Relaxed structures from a DFT study of an O vacancy in amorphous In2O3

They can include metastable forms and reference structures, such as a clean host or a free molecule. Learned potentials proposed many of the starting structures, and made any amorphous part.

A periodic cell (In72O107, charge +2), relaxed in r2SCAN:
179
Lattice="13.4625 0 0 0 13.4625 0 0 0 13.4625" pbc="T T T"
In 9.716 2.697 0.031
O 9.285 4.757 0.101
In 4.877 3.294 0.172
O 11.895 6.9 0.217
O 12.479 9.579 0.209
In 5.251 6.843 0.357
In 4.906 10.523 0.526
O 2.897 11.366 0.478
In 7.088 0.123 0.639
O 1.083 7.243 0.722
In 12.056 13.278 0.864
O 12.086 4.329 1.046
In 8.686 10.582 1.117
O 11.049 1.624 1.219
O 0.144 11.919 1.186
O 5.665 1.582 1.296
In 10.897 8.338 1.252
O 8.356 1.769 1.431
O 6.327 4.539 1.39
In 8.136 5.758 1.548
O 3.552 6.467 1.55
O 3.042 0.416 1.589
O 3.239 3.492 1.613
O 6.792 7.357 1.614
O 5.787 12.159 1.674
In 2.672 8.373 1.794
O 0.322 2.315 1.907
In 13.002 6.05 1.895
O 8.467 12.49 1.869
In 12.896 10.164 2.34
In 2.026 12.023 2.295
O 9.651 7.09 2.373
O 4.564 9.414 2.409
In 6.969 2.907 2.498
O 10.599 10.104 2.471
O 1.503 9.949 2.555
In 4.775 0.245 2.821
In 9.58 0.609 2.842
In 2.146 1.989 2.785
In 11.962 2.871 2.789
O 12.625 8.013 2.869
In 3.214 5.013 3.007
O 7.813 9.803 2.971
O 11.444 13.035 2.975
O 1.141 5.717 3.181
In 6.179 8.366 3.301
O 8.309 4.826 3.487
O 1.335 0.077 3.609
In 7.123 11.776 3.637
O 12.09 4.857 3.711
O 3.623 11.922 3.729
O 6.626 0.406 3.813
O 10.135 2.364 3.814
O 2.66 8.056 4.034
In 9.32 8.405 4.016
O 4.719 5.691 4.28
In 0.643 7.721 4.332
In 10.732 11.421 4.331
O 3.701 1.326 4.363
O 6.212 3.191 4.352
O 2.258 3.584 4.385
In 10.156 5.204 4.385
O 12.862 11.158 4.351
In 3.799 9.938 4.485
O 8.933 12.54 4.549
In 13.001 13.458 4.591
O 12.791 2.119 4.665
In 6.681 5.222 4.842
O 7.494 7.474 4.8
In 0.41 4.461 4.897
O 5.904 10.794 5.046
O 5.026 8.305 5.161
In 2.783 13.081 5.247
O 10.375 7.028 5.282
O 10.11 9.77 5.407
In 6.687 1.578 5.561
In 3.551 6.778 5.643
In 10.956 2.016 5.79
O 1.292 6.288 5.771
O 11.259 13.192 5.91
In 3.404 2.899 5.989
O 2.397 10.337 6.048
O 13.204 8.672 6.051
O 10.416 4.076 6.164
O 8.734 1.735 6.314
In 0.313 10.728 6.269
O 0.926 12.804 6.253
In 6.704 8.774 6.389
In 8.888 13.05 6.601
In 11.136 8.403 6.651
O 13.264 4.056 6.793
O 7.144 4.576 6.773
O 5.149 2.196 6.895
O 6.801 13.356 6.925
O 3.995 4.829 6.988
O 3.966 12.827 7.018
In 5.783 11.524 7.086
O 2.034 1.884 7.197
O 7.667 10.464 7.276
In 8.83 3.625 7.492
O 3.068 7.535 7.517
In 0.741 7.223 7.59
O 4.997 9.675 7.639
In 11.66 4.958 7.714
O 11.622 1.757 7.805
O 12.126 6.979 8.022
In 2.924 9.677 8.008
O 12.632 11.119 8.035
In 5.642 3.903 8.145
O 6.801 7.551 8.109
In 2.043 13.364 8.07
In 0.252 2.548 8.204
In 11.758 13.088 8.16
O 9.751 12.345 8.284
In 5.295 0.59 8.413
O 10.017 8.683 8.418
O 9.773 5.359 8.502
In 3.261 5.837 8.789
O 1.138 8.863 8.771
O 1.242 5.617 8.859
In 9.007 10.439 8.895
O 0.222 0.414 8.973
O 2.071 11.442 9.008
In 8.216 6.488 9.113
O 9.056 2.652 9.263
O 6.082 2.179 9.397
O 12.318 3.853 9.407
In 5.595 8.671 9.412
O 5.645 12.138 9.417
O 3.484 0.562 9.572
O 6.988 4.853 9.611
O 4.169 4.206 9.791
In 0.147 10.323 9.786
In 11.085 7.497 9.865
In 10.915 2.452 10.121
O 1.249 2.851 10.123
O 4.438 7.016 10.171
O 3.938 9.757 10.194
O 7.228 9.66 10.338
O 11.342 0.4 10.376
In 3.635 11.909 10.373
In 3.231 2.448 10.48
In 0.423 4.85 10.593
In 7.553 2.753 10.7
O 9.195 7.259 10.818
O 9.557 11.112 10.841
O 12.123 9.011 10.859
In 0.027 0.164 11.002
In 5.598 5.33 11.126
O 12.254 6.207 11.134
In 6.656 11.482 11.278
In 3.042 8.296 11.388
O 12.949 11.595 11.369
O 1.677 6.709 11.546
In 9.68 13.141 11.514
O 1.303 9.473 11.704
O 1.991 12.741 11.671
O 9.134 1.753 11.752
In 7.952 8.509 12.037
O 11.406 3.261 12.092
O 6.362 3.584 12.119
In 11.18 10.462 12.128
O 6.547 6.982 12.163
O 4.809 12.014 12.206
O 7.65 13.02 12.198
O 3.771 1.927 12.39
In 13.397 7.882 12.377
O 0.918 4.301 12.586
O 4.232 5.224 12.749
In 11.13 5.271 12.691
O 13.249 0.856 12.888
In 1.038 11.148 12.862
In 3.411 0 13.063
O 9.59 9.217 13.244
O 6.958 10.186 13.182
O 10.602 12.224 13.217
In 2.268 5.659 13.338
O 3.987 8.593 13.296
In 13.214 2.843 13.416

A periodic cell (In72O107, charge +2), relaxed in HSE06:
179
Lattice="13.4625 0 0 0 13.4625 0 0 0 13.4625" pbc="T T T"
In 9.719 2.678 0.036
In 4.888 3.288 0.174
O 9.321 4.734 0.159
O 11.893 6.908 0.239
O 12.44 9.57 0.206
In 5.229 6.882 0.353
In 4.888 10.522 0.543
O 2.907 11.38 0.474
In 7.102 0.074 0.644
O 1.082 7.238 0.728
In 12.083 13.293 0.843
O 12.152 4.346 1.058
In 8.613 10.53 1.135
O 11.074 1.634 1.217
In 10.87 8.354 1.226
O 0.149 11.912 1.153
O 5.674 1.529 1.265
O 8.372 1.715 1.43
O 6.387 4.452 1.391
O 3.047 0.402 1.586
In 8.13 5.728 1.583
O 3.537 6.459 1.554
O 3.302 3.457 1.666
O 6.73 7.274 1.677
O 5.793 12.137 1.687
In 2.661 8.358 1.819
O 0.349 2.321 1.905
In 13.021 6.075 1.912
O 8.477 12.45 1.864
O 9.597 7.152 2.33
In 12.889 10.156 2.319
In 2.02 12.013 2.284
O 4.556 9.397 2.418
In 6.955 2.815 2.479
O 1.49 9.949 2.51
O 10.612 10.101 2.458
In 4.766 0.217 2.812
In 9.615 0.581 2.82
In 2.158 1.976 2.792
In 11.989 2.862 2.793
O 12.649 8.013 2.883
O 11.458 13.012 2.946
In 3.209 5.004 3.012
O 7.788 9.799 2.981
O 1.146 5.718 3.202
In 6.173 8.363 3.319
O 8.337 4.887 3.543
O 1.333 0.058 3.593
O 12.094 4.832 3.726
In 7.127 11.771 3.655
O 3.603 11.906 3.729
O 6.598 0.384 3.823
O 10.158 2.326 3.802
O 2.643 8.072 4.045
In 9.309 8.376 4.023
O 3.688 1.314 4.346
O 6.277 3.16 4.335
O 4.696 5.656 4.324
O 12.86 11.149 4.345
In 10.735 11.398 4.307
O 2.249 3.582 4.402
In 10.18 5.178 4.43
In 0.635 7.736 4.357
In 3.801 9.938 4.495
O 8.943 12.525 4.542
In 13.004 13.44 4.575
O 12.794 2.09 4.653
In 6.672 5.183 4.836
O 7.486 7.516 4.826
In 0.419 4.482 4.912
O 5.901 10.803 5.06
O 5.015 8.308 5.168
In 2.785 13.08 5.237
O 10.394 7.018 5.27
O 10.12 9.747 5.376
In 6.676 1.561 5.567
In 3.538 6.793 5.648
In 10.97 1.994 5.772
O 1.284 6.312 5.786
O 11.27 13.186 5.883
In 3.377 2.895 6.006
O 2.39 10.316 6.05
O 13.198 8.682 6.067
O 10.428 4.036 6.176
O 0.947 12.798 6.237
O 8.726 1.729 6.316
In 0.316 10.735 6.261
In 6.689 8.777 6.405
In 11.139 8.392 6.637
In 8.891 13.064 6.58
O 13.264 4.079 6.801
O 7.128 4.544 6.766
O 5.128 2.19 6.872
O 6.804 13.347 6.922
O 3.98 4.808 7.02
O 3.963 12.835 7.011
In 5.782 11.528 7.094
O 2.012 1.882 7.197
O 7.651 10.453 7.304
In 8.824 3.615 7.479
O 3.07 7.528 7.525
In 0.737 7.228 7.61
In 11.644 4.955 7.722
O 4.987 9.689 7.653
O 11.654 1.74 7.77
O 12.125 6.968 8.032
In 2.92 9.682 8.004
O 12.67 11.156 8.033
In 5.631 3.892 8.142
O 6.803 7.579 8.133
In 11.771 13.098 8.136
In 2.042 13.37 8.065
In 0.236 2.548 8.192
O 9.771 12.352 8.238
In 5.286 0.601 8.405
O 9.732 5.406 8.398
O 10.099 8.753 8.413
In 3.267 5.831 8.797
O 1.136 8.885 8.758
O 1.252 5.658 8.898
In 9.036 10.462 8.874
O 0.232 0.42 8.984
O 2.094 11.455 9.003
In 8.191 6.469 9.111
O 6.187 2.171 9.307
O 9.093 2.755 9.296
O 12.294 3.856 9.405
In 5.581 8.683 9.42
O 5.628 12.162 9.422
O 3.487 0.599 9.562
O 6.952 4.872 9.614
O 4.167 4.188 9.801
In 0.143 10.328 9.778
In 11.085 7.522 9.866
O 1.23 2.888 10.094
In 10.919 2.467 10.161
O 4.429 7.022 10.179
O 3.933 9.765 10.206
O 11.332 0.424 10.366
O 7.196 9.68 10.363
In 3.635 11.928 10.364
In 3.181 2.462 10.494
In 0.392 4.862 10.587
In 7.555 2.771 10.69
O 9.175 7.298 10.765
O 9.587 11.13 10.808
O 12.128 9.018 10.868
In 0.006 0.156 10.998
In 5.582 5.335 11.137
O 12.226 6.205 11.152
In 6.626 11.489 11.282
In 3.03 8.32 11.391
O 12.969 11.594 11.353
In 9.681 13.146 11.504
O 1.665 6.749 11.561
O 1.296 9.484 11.723
O 2.001 12.761 11.669
O 9.115 1.753 11.758
In 7.936 8.514 12.014
O 11.409 3.264 12.119
O 6.332 3.572 12.087
In 11.183 10.482 12.123
O 6.546 6.983 12.183
O 4.798 12.034 12.199
O 7.664 12.98 12.208
O 3.75 1.943 12.39
In 13.387 7.901 12.395
O 0.944 4.305 12.564
In 11.158 5.259 12.744
O 4.239 5.234 12.776
In 1.067 11.173 12.842
O 13.26 0.884 12.867
In 3.416 0.017 13.061
O 9.553 9.244 13.23
O 6.915 10.166 13.2
O 10.662 12.273 13.161
In 2.266 5.691 13.312
O 3.969 8.597 13.301
In 13.25 2.858 13.424

A periodic cell (In72O107, charge +2), relaxed in r2SCAN:
179
Lattice="13.4625 0 0 0 13.4625 0 0 0 13.4625" pbc="T T T"
O 9.473 4.81 0.232
In 5.09 3.222 0.325
O 12.428 9.583 0.301
O 11.887 6.666 0.361
O 7.283 7.196 0.432
In 6.922 13.215 0.513
In 5.017 10.402 0.629
O 1.112 7.519 0.719
In 12.668 0.185 0.809
O 11.151 1.736 0.845
In 5.287 6.764 0.83
O 2.875 10.627 0.791
O 5.438 1.167 0.944
O 8.261 1.433 1.049
O 0.987 4.677 1.137
In 8.607 10.347 1.153
O 0.329 11.898 1.198
O 6.993 3.891 1.282
In 10.948 8.24 1.275
O 2.993 0.137 1.571
O 3.367 6.421 1.649
In 8.175 5.759 1.659
In 2.718 8.529 1.676
In 9.897 0.26 1.773
O 0.178 2.015 1.814
O 3.45 3.261 1.761
O 8.419 12.272 1.792
In 13.243 6.22 1.898
O 5.777 11.932 1.909
In 12.845 10.242 2.33
In 2.121 11.799 2.413
O 10.498 10.05 2.536
In 11.674 2.651 2.599
O 9.695 7.075 2.637
O 4.679 9.155 2.587
In 2.116 1.807 2.678
In 4.789 0.236 2.804
In 7.933 2.62 2.819
O 6.254 6.286 2.785
O 11.603 13.028 2.837
In 2.744 4.891 2.91
O 12.55 8.078 2.883
O 7.727 9.666 2.949
O 1.403 9.741 2.953
O 11.891 4.686 3.148
O 9.821 1.876 3.43
O 8.442 4.674 3.53
In 6.316 8.2 3.597
O 1.341 13.437 3.612
O 0.909 5.931 3.735
In 7.009 11.604 3.71
O 3.65 11.775 3.857
O 6.49 0.153 3.952
O 6.291 2.832 3.989
In 9.457 8.683 4.031
O 1.81 3.361 4.188
In 10.206 5.512 4.239
O 3.638 1.289 4.323
In 0.716 8.025 4.269
O 12.834 11.147 4.334
In 10.705 11.564 4.326
In 6.313 4.854 4.39
O 2.771 7.881 4.378
In 13.011 0.022 4.546
O 12.472 2.157 4.549
O 4.146 4.889 4.541
In 13.416 4.189 4.626
In 3.887 9.746 4.623
O 8.76 12.094 4.756
O 7.871 7.836 5.034
O 5.863 10.57 5.282
In 2.783 13.035 5.272
O 5.214 7.978 5.427
O 10.381 9.809 5.465
In 6.444 1.474 5.556
In 10.593 1.825 5.6
O 10.907 6.798 5.665
In 3.235 3.024 5.76
In 3.717 6.574 5.774
O 11.267 13.178 5.757
O 10.319 3.964 5.853
O 13.408 8.521 6.145
O 2.43 10.332 6.083
O 8.549 1.588 6.156
In 0.347 10.694 6.187
O 0.875 12.797 6.254
O 6.776 4.441 6.416
O 13.235 4.622 6.593
In 6.876 8.855 6.574
In 8.53 12.789 6.685
O 4.883 2.232 6.776
In 11.27 8.624 6.856
O 1.798 1.999 7.027
O 6.535 13.352 7.008
In 8.589 3.76 7.098
O 3.806 12.842 7.109
O 3.743 4.868 7.175
In 11.333 5.324 7.306
In 5.604 11.482 7.313
O 2.7 7.384 7.433
O 7.648 10.713 7.491
O 11.751 1.686 7.611
O 12.482 10.791 7.825
In 0.112 2.925 7.886
In 0.613 7.224 7.851
O 4.912 9.61 7.942
In 11.773 12.943 7.905
In 2.839 9.55 7.989
In 1.898 0.01 8.105
In 5.436 3.923 8.051
O 9.431 5.426 8.126
O 12.053 7.12 8.207
O 6.971 7.668 8.238
O 9.781 12.451 8.253
In 5.012 0.677 8.417
O 10.023 8.839 8.591
O 8.951 2.62 8.777
O 1.083 5.437 8.937
In 3.076 5.865 9.005
O 1.126 8.884 8.979
O 0.084 13.041 9.021
O 12.027 4.074 9.064
In 9.093 10.609 9.127
O 2.221 11.362 9.05
O 5.977 2.224 9.215
In 8.188 6.452 9.377
In 10.82 2.449 9.543
O 6.868 4.764 9.463
O 5.541 12.274 9.525
O 3.234 0.76 9.594
In 5.799 8.621 9.678
In 0.209 10.607 9.768
O 0.757 2.394 9.895
O 4.051 4.228 9.915
In 11.175 7.798 10.017
O 4.282 7.121 10.148
In 7.552 2.781 10.301
O 11.344 0.678 10.412
O 7.543 9.763 10.45
In 3.68 11.891 10.453
In 2.791 2.642 10.645
In 0.031 4.703 10.594
In 13.397 0.486 10.862
O 12.254 9.293 10.947
O 4.537 9.94 10.866
O 9.93 11.41 10.915
O 6.797 7.101 11.001
In 5.569 5.315 11.104
O 9.575 6.874 11.088
O 12.44 6.513 11.159
In 6.631 11.423 11.335
O 9.196 2.134 11.501
In 3.22 8.418 11.546
O 13.155 11.826 11.523
O 1.843 6.839 11.631
In 9.79 13.431 11.644
O 1.476 9.595 11.711
O 1.61 4.011 11.945
O 2.444 12.713 11.897
O 6.655 3.581 12.05
O 12.185 3.88 12.097
O 7.774 13.019 12.081
In 7.994 8.309 12.213
O 3.896 2.183 12.323
In 0.081 8.026 12.347
In 11.36 10.74 12.286
In 10.908 5.53 12.377
O 0.347 1.089 12.75
O 5.146 12.178 12.665
In 1.297 11.273 12.867
O 4.546 5.246 12.968
In 3.787 0.314 13.111
In 8.406 3.104 13.209
In 2.35 5.623 13.234
O 6.986 10.104 13.215
O 9.676 9.162 13.262
In 0.235 3.093 13.357
O 4.255 8.416 13.424
O 10.87 12.629 13.367

A periodic cell (In72O107, charge +2), relaxed in HSE06:
179
Lattice="13.4625 0 0 0 13.4625 0 0 0 13.4625" pbc="T T T"
O 9.441 4.817 0.188
In 5.08 3.224 0.329
O 12.394 9.598 0.302
O 11.854 6.653 0.405
O 7.253 7.168 0.435
In 6.935 13.215 0.52
O 1.091 7.548 0.722
In 5.026 10.411 0.673
In 12.681 0.186 0.789
O 2.889 10.637 0.795
O 11.176 1.714 0.867
In 5.269 6.761 0.851
O 5.46 1.173 0.959
O 8.279 1.446 1.044
O 0.994 4.698 1.133
In 8.586 10.348 1.155
O 0.343 11.899 1.17
O 6.987 3.892 1.274
In 10.938 8.248 1.278
O 3.023 0.139 1.577
In 8.175 5.759 1.647
O 3.349 6.43 1.656
In 2.708 8.542 1.658
In 9.91 0.258 1.762
O 0.204 2.021 1.79
O 3.455 3.272 1.772
O 8.439 12.278 1.762
In 13.255 6.238 1.891
O 5.796 11.934 1.946
In 12.859 10.233 2.316
In 2.126 11.804 2.403
O 10.473 10.042 2.53
In 11.7 2.629 2.604
O 4.661 9.144 2.616
In 2.126 1.807 2.672
O 9.686 7.077 2.651
In 4.805 0.243 2.807
In 7.968 2.644 2.793
O 6.247 6.283 2.807
O 11.596 13.002 2.826
In 2.734 4.895 2.912
O 12.563 8.091 2.88
O 1.406 9.737 2.939
O 7.686 9.667 2.941
O 11.895 4.653 3.162
O 9.831 1.875 3.416
O 8.449 4.679 3.504
In 6.29 8.189 3.622
O 1.336 13.436 3.582
O 0.889 5.929 3.735
In 6.987 11.584 3.747
O 3.618 11.75 3.868
O 6.43 0.1 4.03
O 6.347 2.8 3.989
In 9.407 8.713 3.992
O 1.812 3.365 4.184
In 10.213 5.488 4.22
O 3.621 1.286 4.305
In 0.706 8.024 4.277
O 12.835 11.132 4.323
In 10.71 11.542 4.326
In 6.289 4.816 4.369
O 2.747 7.876 4.421
In 13.014 0 4.518
O 12.475 2.13 4.537
O 4.136 4.891 4.546
In 13.419 4.178 4.628
In 3.863 9.736 4.634
O 8.758 12.035 4.774
O 7.858 7.889 5.045
O 5.839 10.561 5.312
In 2.786 13.039 5.252
O 5.199 7.974 5.449
O 10.418 9.753 5.426
In 6.469 1.465 5.575
In 10.587 1.808 5.575
O 10.94 6.704 5.674
O 11.285 13.163 5.731
In 3.228 3.007 5.754
O 10.298 3.935 5.845
In 3.709 6.572 5.787
O 2.41 10.301 6.096
O 8.563 1.54 6.155
O 13.384 8.523 6.154
In 0.343 10.695 6.182
O 0.898 12.79 6.217
O 6.773 4.426 6.394
O 13.218 4.537 6.598
In 6.856 8.866 6.589
In 8.526 12.773 6.688
O 4.889 2.238 6.753
In 11.223 8.507 6.803
O 1.798 1.996 7.013
O 6.543 13.351 7.044
In 8.585 3.786 7.08
O 3.809 12.849 7.096
O 3.753 4.881 7.186
In 11.343 5.269 7.32
In 5.606 11.491 7.328
O 2.689 7.381 7.441
O 7.641 10.713 7.51
O 11.713 1.678 7.583
In 0.095 2.859 7.883
In 0.608 7.253 7.879
O 12.584 10.887 7.872
In 11.79 12.938 7.869
In 5.432 3.93 8.038
In 2.839 9.547 7.986
O 4.901 9.634 7.976
In 1.914 0.012 8.079
O 9.423 5.448 8.095
O 12.052 7.085 8.203
O 9.807 12.424 8.22
O 7.003 7.707 8.262
In 5.003 0.686 8.415
O 10.093 8.873 8.579
O 8.913 2.667 8.768
O 1.08 5.501 8.976
In 3.075 5.878 9.011
O 1.151 8.889 8.996
O 2.196 11.38 9.042
O 0.081 13.249 8.964
O 12.006 4.037 9.064
In 9.107 10.603 9.128
O 5.954 2.242 9.2
In 8.188 6.442 9.381
In 10.781 2.417 9.471
O 6.846 4.781 9.457
O 5.519 12.293 9.542
O 3.225 0.792 9.572
In 5.81 8.63 9.691
In 0.221 10.587 9.77
O 0.764 2.482 9.903
O 4.044 4.251 9.927
In 11.194 7.792 10.014
O 4.284 7.143 10.148
In 7.519 2.795 10.291
O 11.314 0.719 10.439
In 3.666 11.886 10.419
O 7.542 9.782 10.465
In 0.024 4.672 10.582
In 2.803 2.658 10.653
In 13.363 0.531 10.844
O 4.545 9.958 10.877
O 9.963 11.409 10.901
O 6.805 7.104 11.005
O 12.274 9.285 10.952
In 5.561 5.328 11.108
O 9.595 6.863 11.053
O 12.456 6.516 11.177
In 6.607 11.412 11.359
O 9.116 2.104 11.497
O 13.196 11.841 11.469
In 3.247 8.434 11.569
In 9.776 13.423 11.642
O 1.881 6.869 11.672
O 1.497 9.602 11.733
O 2.512 12.696 11.91
O 6.632 3.596 12.037
O 1.622 4.022 11.956
O 12.209 3.909 12.128
O 7.79 12.968 12.101
In 7.968 8.304 12.237
O 3.895 2.173 12.334
In 0.108 8.03 12.335
In 11.399 10.765 12.263
In 10.923 5.539 12.388
O 0.334 1.101 12.724
O 5.194 12.189 12.732
In 1.326 11.295 12.849
O 4.548 5.254 12.98
In 3.825 0.309 13.123
In 8.375 3.111 13.188
In 2.357 5.621 13.236
O 6.965 10.082 13.235
O 9.63 9.13 13.292
O 10.905 12.64 13.33
In 0.257 3.104 13.354
O 4.261 8.426 13.45

A periodic cell (In72O107, charge +2), relaxed in r2SCAN:
179
Lattice="13.4625 0 0 0 13.4625 0 0 0 13.4625" pbc="T T T"
O 11.771 6.744 0.204
In 5.13 3.275 0.291
O 0.687 4.737 0.284
O 7.266 7.05 0.255
O 12.428 9.558 0.284
O 9.558 4.704 0.472
In 6.971 13.386 0.534
In 4.922 10.408 0.644
O 1.131 7.538 0.662
In 12.566 0.211 0.836
In 5.288 6.783 0.821
O 2.817 10.654 0.802
O 5.374 1.2 0.923
O 11.036 1.796 0.915
In 8.417 10.592 0.882
O 8.27 1.55 1.13
O 0.256 11.919 1.181
In 10.885 8.284 1.282
O 6.654 4.066 1.48
O 3.026 3.24 1.579
In 8.096 5.722 1.609
O 2.927 0.184 1.656
In 13.152 6.114 1.661
O 3.405 6.429 1.7
O 0.251 2.022 1.792
In 2.668 8.523 1.836
O 5.789 11.99 1.816
O 8.41 12.358 1.916
In 9.797 0.393 2.128
In 12.774 10.256 2.361
In 2.025 11.818 2.432
O 4.668 9.258 2.528
In 11.842 2.72 2.641
O 9.651 7.107 2.603
O 10.59 10.102 2.581
In 4.729 0.185 2.837
In 7.819 2.797 2.762
O 6.259 6.424 2.772
O 12.558 7.979 2.804
O 7.718 9.748 2.797
O 11.597 13.104 2.836
In 2.019 1.778 2.941
In 2.914 4.839 2.936
O 1.28 9.831 2.935
O 11.973 4.75 3.179
O 1.047 5.833 3.174
O 9.803 2.087 3.461
O 8.381 4.764 3.531
In 6.273 8.315 3.554
In 7.044 11.656 3.664
O 1.301 13.38 3.72
O 3.65 11.817 3.81
O 6.452 0.191 3.94
In 9.349 8.774 3.901
O 6.282 2.932 4.093
O 2.728 8.049 4.116
In 10.198 5.493 4.162
O 1.874 3.435 4.344
In 0.637 7.918 4.267
O 3.611 1.281 4.426
O 12.789 11.253 4.428
In 10.691 11.547 4.418
O 4.222 5.002 4.539
In 6.361 4.988 4.464
In 12.945 0.026 4.632
O 12.478 2.092 4.554
In 3.884 9.818 4.618
In 0.188 4.649 4.728
O 8.768 12.208 4.737
O 7.819 7.891 4.979
O 5.874 10.635 5.231
In 2.783 12.947 5.341
O 5.103 8.052 5.357
O 10.245 9.773 5.463
In 6.46 1.506 5.552
In 10.586 1.934 5.572
O 11.011 6.681 5.606
O 1.166 6.353 5.694
In 3.462 6.658 5.653
In 3.248 3.064 5.932
O 10.147 4.023 5.855
O 11.177 13.209 5.857
O 13.243 8.784 6.069
O 2.422 10.503 6.065
O 8.542 1.627 6.205
In 0.279 10.82 6.314
O 0.888 12.904 6.359
O 6.859 4.529 6.506
In 6.793 8.844 6.535
O 12.954 4.199 6.557
In 11.186 8.465 6.709
In 8.62 12.904 6.679
O 4.977 2.27 6.886
O 6.593 13.401 7.043
O 3.776 4.895 7.13
In 11.347 5.257 7.248
O 3.86 12.859 7.165
O 1.914 2.077 7.292
In 8.587 3.671 7.261
In 5.693 11.524 7.299
O 2.935 7.601 7.449
O 7.66 10.66 7.428
In 0.692 7.27 7.533
O 11.438 1.805 7.633
In 13.444 2.637 7.838
O 4.953 9.689 7.934
In 2.876 9.696 7.966
In 5.474 4.01 8.08
O 12.123 7.049 8.109
O 12.655 11.268 8.107
In 11.656 13.168 8.118
In 1.941 0.002 8.179
O 6.956 7.627 8.186
O 9.698 12.447 8.326
O 9.615 5.252 8.382
In 5.106 0.681 8.454
O 10.066 8.779 8.496
O 1.081 8.949 8.737
O 1.166 5.613 8.76
In 3.14 6.02 8.876
O 0.122 0.632 8.995
O 8.803 2.523 8.996
In 9.073 10.528 9.037
O 2.157 11.461 9.136
O 12.462 3.777 9.315
In 8.183 6.419 9.329
O 6.917 4.721 9.48
O 5.606 2.281 9.594
In 5.784 8.623 9.631
O 5.589 12.289 9.567
O 3.292 0.705 9.685
In 10.748 2.638 9.716
In 0.21 10.437 9.835
O 4.103 4.446 9.877
In 11.205 7.689 9.894
O 4.245 7.216 10.187
O 11.223 0.654 10.37
O 7.539 9.725 10.406
In 3.348 2.626 10.536
In 7.415 2.753 10.527
In 0.334 4.977 10.517
In 3.689 11.973 10.527
O 4.506 9.975 10.848
O 10.008 11.247 10.802
O 6.791 7.108 10.91
In 13.227 0.346 10.994
O 12.228 9.146 10.952
In 5.577 5.399 11.142
O 12.329 6.319 11.134
O 9.528 6.994 11.052
O 1.472 3.394 11.239
In 6.527 11.275 11.375
O 13.14 11.75 11.431
O 10.449 3.65 11.549
O 1.689 6.73 11.521
In 3.163 8.433 11.527
In 9.7 13.171 11.57
O 1.404 9.546 11.671
O 8.575 1.47 11.766
O 2.358 12.711 11.969
O 6.411 3.674 12.079
In 7.987 8.288 12.159
In 10.643 5.57 12.29
In 11.33 10.652 12.293
In 13.421 7.953 12.362
O 3.508 2.24 12.582
O 5.059 12.231 12.56
O 7.981 12.269 12.566
O 0.252 1.102 12.774
In 1.24 11.215 12.893
O 4.407 5.303 12.95
In 3.726 0.263 13.207
In 9.469 2.737 13.196
O 6.767 9.889 13.172
O 10.962 12.599 13.24
In 2.367 5.903 13.317
O 9.608 9.255 13.274
In 1.356 2.797 13.367
O 4.101 8.365 13.427
